Relaxed point defects in AgTa2Pd9 (I4/mmm)

Each is one defect in a periodic cell, named by the atoms that it adds and removes. Nearby atoms may have rearranged, and its site needn't be the most stable one. Unless it was free, the lattice is the bulk crystal's, which may come from another functional.

One interstitial C atom (Ag5CPd45Ta10), relaxed in r2SCAN with the lattice free:
61
Lattice="7.8958 3.96 0 -5.9221 1.9805 -11.8584 -23.6882 7.9219 -23.7167" pbc="T T T"
Pd -27.627 9.891 -33.537
Ta -19.74 11.864 -31.654
Pd -25.691 9.892 -31.641
Pd -23.702 9.891 -29.641
Pd -19.732 9.913 -29.641
Pd -17.769 11.882 -29.649
Ta -21.717 9.902 -27.646
Ta -17.764 9.904 -27.648
Pd -15.798 11.883 -27.649
Pd -21.717 7.92 -25.787
Pd -17.768 7.917 -25.792
Pd -19.745 9.905 -25.788
Pd -15.797 9.9 -25.789
Pd -17.773 9.886 -23.75
Ag -23.675 7.92 -23.743
Ag -19.746 7.915 -23.735
Ag -15.795 7.921 -23.735
Pd -13.817 9.903 -23.741
Pd -15.805 5.965 -21.679
Pd -17.777 7.911 -21.678
Pd -13.812 7.932 -21.678
Pd -15.785 9.878 -21.679
Pd -11.847 9.901 -21.659
Ta -17.772 5.959 -19.796
Ta -13.813 6.05 -19.779
Pd -15.795 7.921 -19.781
Pd -11.821 7.932 -19.782
Pd -8.021 7.929 -19.779
Pd -7.905 5.926 -17.769
Pd -15.799 5.963 -17.765
Pd -11.84 5.955 -17.769
Pd -9.882 7.928 -17.763
Pd -5.925 7.921 -17.653
Ta -11.833 3.957 -15.793
Pd -9.873 5.941 -15.797
Pd -5.926 5.915 -15.789
Pd -13.819 5.967 -15.789
Ta -7.912 7.925 -15.793
Pd -9.871 3.963 -13.93
Pd -5.923 3.957 -13.929
Pd -7.899 5.945 -13.933
Pd -3.95 5.942 -13.929
Pd -5.925 7.921 -13.945
Pd -7.894 3.976 -11.892
Pd -3.951 3.96 -11.872
Ag -5.922 5.947 -11.877
Ag -1.993 5.942 -11.885
Pd -3.955 7.92 -11.883
Pd -0.003 5.94 -9.957
Pd -1.991 3.944 -9.815
Pd -5.911 3.977 -9.815
Pd -3.963 5.952 -9.82
Pd -5.802 1.972 -7.921
Ta -0.011 3.852 -7.92
Ta -3.951 3.96 -7.939
C -0.003 5.94 -7.91
Pd -3.942 1.974 -5.905
Pd 1.975 3.939 -5.906
Ta -1.981 1.978 -3.931
Pd 3.949 3.959 -3.932
Pd 5.919 3.96 -2.066
